Relaxed surfaces of CsFeSe2 (C2/m)

Miller indices refer to the conventional cell with roughly a = 13.8 Å, b = 5.7 Å, c = 7.3 Å, beta = 119.2°. A slab's termination, or an adsorbate's site, needn't be the most stable one. Unless it was free, the lattice is the bulk crystal's, which may come from another functional.

A (20-1) slab (6 Cs, 6 Fe and 12 Se atoms), relaxed in r2SCAN+rVV10:
24
Lattice="5.6579 0 0 2.8289 7.3123 0 0 0 31.9146" pbc="T T F"
Cs 5.653 0.687 8.292
Se 5.654 5.624 8.568
Se 2.825 2.925 8.673
Fe 4.242 4.325 9.934
Fe 7.064 4.325 9.934
Se 2.825 5.736 11.193
Se 5.653 3.052 11.34
Cs 2.825 0.547 11.754
Cs 2.838 3.768 14.181
Se 5.667 1.232 14.525
Se 5.667 5.864 14.752
Fe 1.418 0 15.957
Fe 4.258 0 15.957
Se 2.838 1.449 17.163
Se 2.838 6.08 17.39
Cs 5.667 3.544 17.734
Cs 5.654 6.765 20.161
Se 2.824 4.26 20.574
Se 5.653 1.576 20.721
Fe 1.413 2.987 21.981
Fe 4.236 2.987 21.98
Se 5.653 4.387 23.241
Se 2.825 1.689 23.346
Cs 2.825 6.625 23.623

A (40-1) slab (8 Cs, 8 Fe and 16 Se atoms), relaxed in r2SCAN+rVV10 with the first 14 atoms held:
32
Lattice="5.6579 0 0 2.8289 13.0575 0 0 0 29.8979" pbc="T T F"
Se 2.829 8.243 12.549
Cs 5.658 2.328 13.124
Fe 1.419 6.498 13.273
Fe 4.238 6.498 13.273
Cs 5.658 10.669 13.421
Se 2.829 4.754 13.996
Se 2.829 12.25 14.895
Se 5.658 7.245 15.002
Se 2.829 1.683 15.902
Cs 2.829 8.826 16.477
Fe 4.248 12.997 16.625
Fe 7.067 12.997 16.625
Cs 5.658 4.11 16.774
Se 5.658 11.252 17.349
Se 5.658 12.412 8.291
Se 5.658 1.794 9.372
Cs 5.658 9.148 9.827
Fe 1.414 0.023 10.017
Fe 4.244 0.023 10.018
Cs 2.829 3.916 10.139
Se 2.829 11.32 10.754
Se 5.658 5.792 11.499
Se 2.829 0.732 11.791
Se 2.829 5.705 18.107
Se 5.658 0.646 18.399
Se 5.658 8.175 19.144
Cs 2.829 2.521 19.759
Fe 1.414 6.415 19.881
Fe 4.244 6.415 19.88
Cs 2.829 10.347 20.071
Se 5.658 4.644 20.526
Se 2.829 7.083 21.606
